Relaxed structures from a DFT study of the asymmetric 52.2° grain boundary (3 -4 0)/(2 -11 10) (Σ75) in bcc W

They can include metastable forms and reference structures, such as a clean host or a free molecule. Learned potentials proposed many of the starting structures, and made any amorphous part.

A form of the boundary (W287), relaxed in r2SCAN:
287
Lattice="9.507 0 -0.0053 -3.169 15.8449 0.0017 -0.9054 4.5156 30.8675" pbc="T T T"
W -0.011 7.922 0
W 3.169 7.922 0
W 6.332 7.923 0
W 4.717 5.696 0.344
W 7.893 5.697 0.345
W 1.555 5.699 0.353
W 6.292 3.494 0.649
W -0.045 3.496 0.65
W 3.121 3.488 0.661
W 7.888 1.275 0.943
W 1.557 1.272 0.962
W 4.722 1.278 0.957
W 0.011 14.883 1.27
W 3.161 14.88 1.252
W 6.35 14.879 1.254
W -1.541 12.665 1.595
W 1.625 12.675 1.588
W 4.796 12.669 1.579
W 0.055 10.48 1.863
W 3.226 10.481 1.863
W 6.39 10.473 1.866
W -1.548 8.235 2.157
W 1.62 8.236 2.172
W 4.769 8.228 2.176
W -0.04 6.006 2.597
W 3.113 6.007 2.602
W 6.284 6.009 2.576
W 1.502 3.838 2.91
W 4.671 3.836 2.896
W 7.845 3.828 2.884
W -0.076 1.612 3.129
W 6.261 1.612 3.142
W 3.098 1.587 3.157
W 4.719 15.177 3.401
W -1.55 15.158 3.47
W 1.566 15.186 3.482
W 6.415 12.946 3.882
W 0.076 12.964 3.866
W 3.252 12.955 3.863
W -1.46 10.774 4.104
W 1.71 10.799 4.089
W 4.876 10.78 4.11
W 6.458 8.552 4.248
W 0.124 8.559 4.265
W 3.266 8.558 4.295
W 7.788 6.332 4.816
W 4.564 6.289 4.927
W 1.43 6.3 5.064
W 2.945 4.112 5.202
W -0.205 4.152 5.232
W 6.161 4.195 5.201
W 1.403 1.874 5.291
W 7.731 1.946 5.314
W 4.584 1.965 5.31
W 6.225 15.492 5.412
W 3.126 15.463 5.55
W 0.024 15.456 5.716
W 1.794 13.245 6.228
W 5.073 8.567 6.333
W 0.292 10.965 6.339
W -1.371 13.094 6.347
W 4.983 13.269 6.309
W -1.215 8.582 6.362
W 1.94 8.846 6.443
W 6.6 10.851 6.368
W 3.483 11.068 6.404
W -2.046 15.517 7.509
W 4.717 16.15 7.541
W 2.655 1.916 7.573
W -0.053 2.543 7.607
W 6.805 3.251 7.63
W 4.205 4.104 7.615
W 2.081 16.863 7.587
W 1.481 4.795 7.699
W 8.335 5.575 7.706
W 5.691 6.322 7.871
W 3.007 6.985 8.096
W 0.31 7.702 8.345
W 7.03 8.589 8.537
W 4.403 9.393 8.601
W 1.77 10.073 8.708
W -0.899 10.792 8.688
W 5.993 11.601 8.811
W 3.365 12.302 8.849
W 0.774 12.983 8.854
W -1.791 13.659 9.252
W 5.121 14.401 9.35
W 2.48 15.101 9.394
W -0.106 15.908 9.539
W -2.765 16.703 9.721
W 7.273 1.571 9.779
W 4.634 2.321 9.818
W 1.989 3.084 9.889
W -0.673 3.807 9.941
W 6.197 4.547 10.004
W 3.553 5.279 10.108
W 0.881 5.977 10.244
W 7.726 6.726 10.373
W 5.065 7.471 10.491
W 2.418 8.206 10.61
W -0.247 8.953 10.737
W 6.608 9.72 10.869
W 3.963 10.461 10.963
W 1.323 11.201 11.036
W -1.295 11.909 11.169
W 5.571 12.648 11.307
W 2.945 13.381 11.372
W 0.328 14.123 11.485
W -2.302 14.869 11.642
W 4.563 15.611 11.734
W 1.946 16.348 11.819
W -0.678 17.105 11.92
W -0.163 2.014 12.03
W 6.698 2.752 12.109
W 4.061 3.486 12.193
W 1.412 4.221 12.291
W 8.27 4.958 12.384
W 5.624 5.691 12.482
W 2.976 6.424 12.596
W 0.331 7.166 12.709
W 7.182 7.901 12.824
W 4.535 8.641 12.937
W 1.893 9.385 13.048
W -0.744 10.124 13.162
W 6.118 10.864 13.282
W 3.473 11.602 13.393
W 0.843 12.342 13.487
W -1.79 13.079 13.612
W 5.076 13.816 13.72
W 2.44 14.56 13.82
W -0.188 15.302 13.922
W -2.832 16.047 14.032
W 4.031 16.787 14.132
W 1.395 17.527 14.228
W 1.925 2.422 14.327
W 8.788 3.165 14.424
W 6.145 3.903 14.521
W 3.507 4.639 14.621
W 0.866 5.375 14.719
W 7.726 6.114 14.825
W 5.084 6.854 14.936
W 2.448 7.591 15.042
W -0.196 8.331 15.149
W 6.667 9.071 15.267
W 4.028 9.812 15.378
W 1.388 10.549 15.489
W -1.252 11.289 15.6
W 5.611 12.029 15.718
W 2.968 12.769 15.825
W 0.331 13.506 15.932
W -2.311 14.246 16.042
W 4.549 14.985 16.148
W 1.908 15.721 16.246
W -0.73 16.458 16.346
W -3.373 17.195 16.443
W 3.49 17.939 16.54
W 4.02 2.833 16.639
W 1.384 3.573 16.736
W 8.247 4.314 16.835
W 5.604 5.058 16.945
W 2.976 5.801 17.047
W 0.34 6.544 17.148
W 7.206 7.281 17.255
W 4.572 8.018 17.38
W 1.942 8.758 17.474
W -0.703 9.496 17.585
W 6.159 10.237 17.705
W 3.522 10.976 17.819
W 0.881 11.719 17.93
W -1.767 12.459 18.043
W 5.085 13.194 18.158
W 2.44 13.936 18.271
W -0.209 14.669 18.385
W -2.854 15.402 18.483
W 4.003 16.139 18.576
W 1.354 16.874 18.674
W -1.282 17.608 18.758
W 5.579 18.347 18.837
W 6.093 3.256 18.947
W 3.47 4.013 19.048
W 0.853 4.749 19.133
W 7.717 5.491 19.225
W 5.088 6.238 19.382
W 2.47 6.979 19.495
W -0.156 7.712 19.56
W 6.71 8.451 19.698
W 4.093 9.16 19.831
W 1.453 9.899 19.904
W -1.193 10.641 19.998
W 5.662 11.407 20.13
W 2.997 12.155 20.257
W 0.35 12.889 20.376
W -2.311 13.635 20.494
W 4.534 14.383 20.623
W 1.862 15.081 20.759
W -0.781 15.814 20.863
W 6.088 16.553 20.926
W 3.427 17.277 20.978
W 0.781 18.039 21.049
W 8.181 3.657 21.146
W -1.858 18.79 21.088
W 5.522 4.453 21.328
W 2.935 5.259 21.473
W 0.295 5.96 21.517
W 7.206 6.701 21.615
W 4.642 7.377 22.013
W 2.05 8.058 22.018
W -0.578 8.759 22.056
W 6.315 9.569 22.179
W 3.645 10.287 22.159
W 1.012 10.967 22.266
W -1.615 11.771 22.33
W 5.106 12.658 22.522
W 2.409 13.375 22.771
W -0.276 14.039 22.996
W -2.92 14.785 23.161
W 3.934 15.565 23.169
W -1.39 17.11 23.237
W 3.334 3.497 23.28
W 0.699 4.21 23.326
W 1.21 16.256 23.252
W 5.469 17.817 23.26
W 2.76 18.444 23.294
W 7.462 4.843 23.358
W 3.476 11.514 24.424
W 6.786 7.267 24.52
W 1.932 9.293 24.464
W 5.123 9.395 24.528
W -1.185 9.509 24.499
W 0.342 11.794 24.534
W 6.631 11.778 24.505
W 0.433 7.092 24.558
W 3.622 7.116 24.639
W 5.391 4.904 25.151
W 2.289 4.897 25.317
W -0.809 4.868 25.456
W 5.62 16.208 25.635
W -2.316 18.415 25.553
W 0.831 18.395 25.557
W 4.012 18.486 25.577
W -0.745 16.166 25.666
W 2.47 16.248 25.665
W 3.986 14.061 25.803
W 0.851 14.071 25.94
W -2.373 14.029 26.051
W -1.042 11.808 26.619
W 2.15 11.802 26.572
W 5.292 11.802 26.602
W 0.539 9.58 26.757
W 3.705 9.561 26.778
W 6.875 9.586 26.763
W -1 7.414 26.985
W 2.163 7.405 27.005
W 5.339 7.396 27.001
W 3.849 5.174 27.385
W 6.965 5.203 27.397
W 0.697 5.183 27.466
W -0.845 18.748 27.725
W 5.491 18.748 27.738
W 2.317 18.773 27.71
W -2.429 16.533 27.983
W 0.744 16.524 27.971
W 3.913 16.522 27.957
W -0.869 14.351 28.291
W 2.303 14.354 28.265
W 5.455 14.354 28.27
W 0.646 12.132 28.691
W 3.795 12.124 28.695
W 6.964 12.125 28.71
W -0.975 9.887 29.001
W 2.19 9.879 29.004
W 5.36 9.881 29.004
W 0.62 7.691 29.288
W 3.79 7.686 29.279
W 6.956 7.695 29.273
W -0.935 5.481 29.613
W 2.254 5.48 29.615
W 5.404 5.478 29.597
W -2.472 19.085 29.924
W 0.694 19.082 29.91
W 3.859 19.089 29.905
W -0.877 16.867 30.218
W 2.295 16.872 30.206
W 5.46 16.864 30.217
W -2.478 14.663 30.522
W 0.699 14.664 30.523
W 3.861 14.661 30.514
